Relaxed surfaces of ON5V6 (P-62m)

Miller indices refer to the conventional cell with roughly a = 4.7 Å, c = 5.2 Å. A slab's termination, or an adsorbate's site, needn't be the most stable one. Unless it was free, the lattice is the bulk crystal's, which may come from another functional.

A (0001) slab (10 N, 2 O and 12 V atoms), relaxed in PBEsol with the first 12 atoms held:
24
Lattice="4.699 0 0 -2.3495 4.0695 0 0 0 23.7385" pbc="T T F"
V 1.581 0 9.883
V -0.791 1.369 9.883
V 1.559 2.7 9.883
O 0 0 11.207
N 2.349 1.356 11.207
N 0 2.713 11.207
V 1.581 0 12.531
V -0.791 1.369 12.531
V 1.559 2.7 12.531
N 0 0 13.833
N 2.349 1.356 13.833
N 0 2.713 13.833
V 1.564 0 7.302
V -0.782 1.355 7.302
V 1.567 2.715 7.302
N 0 0 8.581
N 2.349 1.356 8.574
N 0 2.713 8.574
V 1.568 0 15.237
V -0.784 1.358 15.237
V 1.565 2.711 15.237
N 2.349 1.356 16.245
N 0 2.713 16.245
O 0 0 16.292

A (11-24) slab (45 N, 9 O and 54 V atoms), relaxed in PBEsol with the first 42 atoms held:
108
Lattice="8.1389 0 0 0 10.7657 0 0 0 26.0208" pbc="T T F"
V 0 0.535 11.479
V 2.7 0.555 11.469
V 5.439 0.555 11.469
V 0 5.929 11.5
V 2.7 5.949 11.489
V 5.439 5.949 11.489
O 0 2.562 11.864
N 2.713 2.562 11.864
N 5.426 2.562 11.864
N 0 7.945 11.864
N 2.713 7.945 11.864
N 5.426 7.945 11.864
V 1.369 3.898 12.635
V 4.069 3.878 12.646
V 6.77 3.898 12.635
V 4.069 9.25 12.625
V 1.369 9.269 12.615
V 6.77 9.269 12.615
N 1.356 0.511 13.01
O 4.069 0.511 13.01
N 6.782 0.511 13.01
N 1.356 5.894 13.01
N 4.069 5.894 13.01
N 6.782 5.894 13.01
V 0 1.827 13.792
V 2.7 1.847 13.781
V 5.439 1.847 13.781
V 0 7.199 13.772
V 2.7 7.218 13.761
V 5.439 7.218 13.761
N 0 3.843 14.156
N 2.713 3.843 14.156
N 5.426 3.843 14.156
O 0 9.225 14.156
N 2.713 9.225 14.156
N 5.426 9.225 14.156
V 4.069 5.148 14.918
V 1.369 5.167 14.907
V 6.77 5.167 14.907
V 4.069 10.542 14.938
V 1.369 10.562 14.927
V 6.77 10.562 14.927
O 0 0.383 7.377
V 1.359 1.433 8.123
V 6.78 1.433 8.123
V 4.069 1.628 8.131
N 1.352 3.403 8.51
N 6.786 3.403 8.51
N 4.069 3.483 8.514
O 4.069 8.976 8.483
V 0 4.591 9.234
V 2.666 4.641 9.215
V 5.473 4.641 9.215
V 0 10.15 9.162
V 2.746 10.076 9.199
V 5.393 10.076 9.199
N 0 1.31 9.624
N 2.729 1.295 9.57
N 5.41 1.295 9.57
N 2.669 6.622 9.648
N 5.47 6.622 9.648
O 0 6.644 9.658
V 4.069 7.919 10.239
V 1.38 2.632 10.341
V 6.759 2.632 10.341
V 1.359 7.933 10.3
V 6.78 7.933 10.3
V 4.069 2.626 10.357
N 1.359 9.987 10.68
N 4.069 10.016 10.742
N 6.78 9.987 10.68
N 1.356 4.604 10.752
O 4.069 4.622 10.759
N 6.783 4.604 10.752
N 1.361 1.767 15.268
N 4.069 1.783 15.343
N 6.778 1.767 15.268
N 1.352 7.167 15.277
O 4.069 7.166 15.286
N 6.787 7.167 15.277
V 0 8.497 16.045
V 2.701 8.496 16.05
V 5.438 8.496 16.05
V 2.68 3.132 16.112
V 5.459 3.132 16.112
V 0 3.096 16.188
O 0 5.167 16.434
N 2.713 5.171 16.412
N 5.426 5.171 16.412
N 2.723 10.464 16.415
N 5.416 10.464 16.415
N 0 10.5 16.476
V 1.373 6.497 17.123
V 4.069 6.464 17.15
V 6.766 6.497 17.123
V 1.411 1.078 17.242
V 6.728 1.078 17.242
V 4.069 0.98 17.284
N 1.432 2.934 17.442
N 6.707 2.934 17.442
N 4.069 8.387 17.517
N 1.352 8.37 17.555
N 6.787 8.37 17.555
V 0 9.614 18.226
V 2.695 9.707 18.292
V 5.444 9.707 18.292
N 2.634 0.651 18.652
N 5.505 0.651 18.652

A (10-13) slab (35 N, 7 O and 42 V atoms), relaxed in PBEsol with the first 35 atoms held:
84
Lattice="4.699 0 0 2.3495 13.2899 0 0 0 27.6659" pbc="T T F"
V 3.908 3.856 11.563
N 2.349 6.851 11.691
V 3.908 9.846 11.82
N 2.349 12.873 11.959
V 1.581 2.598 12.104
N 4.699 5.605 12.227
V 1.559 8.623 12.346
O 4.699 11.627 12.495
V 3.908 1.341 12.645
N 2.349 4.359 12.763
V 3.931 7.365 12.887
N 2.349 10.381 13.031
V 1.559 0.118 13.171
N 4.699 3.113 13.299
V 1.559 6.107 13.428
N 4.699 9.135 13.567
V 6.28 12.15 13.712
N 2.349 1.867 13.835
V 3.908 4.885 13.954
O 2.349 7.889 14.103
V 3.908 10.892 14.253
N 4.699 0.621 14.372
V 1.581 3.627 14.495
N 4.699 6.642 14.64
V 6.258 9.67 14.779
N 4.699 12.664 14.908
V 3.908 2.369 15.036
N 2.349 5.396 15.176
V 3.931 8.412 15.32
N 2.349 11.418 15.444
V 1.559 1.147 15.562
O 4.699 4.15 15.712
V 1.559 7.154 15.861
N 4.699 10.172 15.98
V 6.28 13.179 16.103
V 1.394 0.362 7.365
O 4.701 9.909 7.739
V 6.384 12.75 7.894
N 2.329 8.604 8.335
V 3.944 11.442 8.345
N 4.812 1.074 8.552
V 6.242 10.11 8.838
N 4.707 7.288 8.903
N 4.702 13.196 9.038
V 3.919 8.854 9.306
O 2.338 5.946 9.409
N 2.363 11.877 9.547
V 1.569 1.623 9.717
V 1.566 7.587 9.871
N 4.687 4.679 10.008
N 4.702 10.634 10.136
V 3.925 0.351 10.223
N 2.305 3.278 10.441
V 3.918 6.298 10.388
N 2.34 9.365 10.658
V 3.917 12.393 10.74
V 1.554 5.044 10.948
O 4.715 2.069 10.987
N 4.706 8.116 11.199
V 6.285 11.12 11.269
N 2.346 0.837 11.438
N 2.344 2.898 16.237
V 3.904 5.912 16.381
N 2.351 8.904 16.485
N 4.717 1.675 16.685
V 3.878 11.991 16.662
V 1.585 4.653 16.914
N 4.704 7.647 17.062
O 2.296 0.43 17.226
V 6.373 10.707 17.266
V 3.907 3.362 17.473
N 2.356 6.406 17.584
V 3.963 9.367 17.716
N 2.396 12.283 17.723
V 1.501 2.16 17.964
N 4.687 5.153 18.084
V 1.592 8.195 18.257
N 2.334 3.859 18.638
N 5.398 9.853 18.67
V 3.911 6.873 18.761
N 4.8 2.745 19.157
V 1.56 5.649 19.257
V 3.965 4.404 19.757
V 1.38 3.491 20.309

A (10-12) slab (25 N, 5 O and 30 V atoms), relaxed in PBEsol with the first 26 atoms held:
60
Lattice="4.699 0 0 0 9.6861 0 0 0 27.0361" pbc="T T F"
N 2.349 1.707 11.315
N 0 6.55 11.315
V 1.581 3.565 11.693
V 3.931 8.396 11.673
N 0 0.568 12.051
N 2.349 5.411 12.051
V 3.908 2.415 12.435
V 1.559 7.245 12.416
N 0 4.271 12.786
O 2.349 9.114 12.786
V 3.908 6.127 13.137
V 1.559 1.296 13.157
N 2.349 3.131 13.522
N 0 7.974 13.522
V 3.931 0.146 13.899
V 1.581 4.976 13.879
N 0 1.991 14.257
N 2.349 6.834 14.257
V 3.908 3.826 14.622
V 1.559 8.681 14.641
N 2.349 0.851 14.992
O 0 5.694 14.992
V 1.559 2.707 15.343
V 3.908 7.563 15.363
N 2.349 4.555 15.728
N 0 9.398 15.728
V 1.379 0.53 7.394
V 4.044 9.414 8.071
N 0.106 1.437 8.444
O 2.346 6.568 8.398
V 1.592 8.176 8.752
N 2.35 0.363 9.113
N 4.666 5.305 9.22
V 3.909 6.924 9.45
V 1.566 2.178 9.495
N 0.012 8.836 9.85
N 2.279 3.957 9.918
V 1.552 5.795 10.136
V 3.924 1.009 10.212
N 2.349 7.712 10.631
O 0.015 2.838 10.665
V 3.889 4.682 10.87
V 1.565 9.559 10.931
V 1.589 6.404 16.11
V 3.91 1.59 16.174
N 0.012 3.425 16.37
N 2.344 8.264 16.477
V 1.517 0.477 16.842
V 3.907 5.219 16.872
O 2.276 2.289 17.125
N 4.694 7.072 17.149
V 1.498 4.099 17.536
V 4.011 8.998 17.636
N 0.044 0.946 17.855
N 2.35 5.885 17.947
V 1.625 7.707 18.317
N 0.085 4.837 18.644
V 4.043 6.671 18.968
N 3.094 8.323 19.167
V 1.422 5.512 19.62
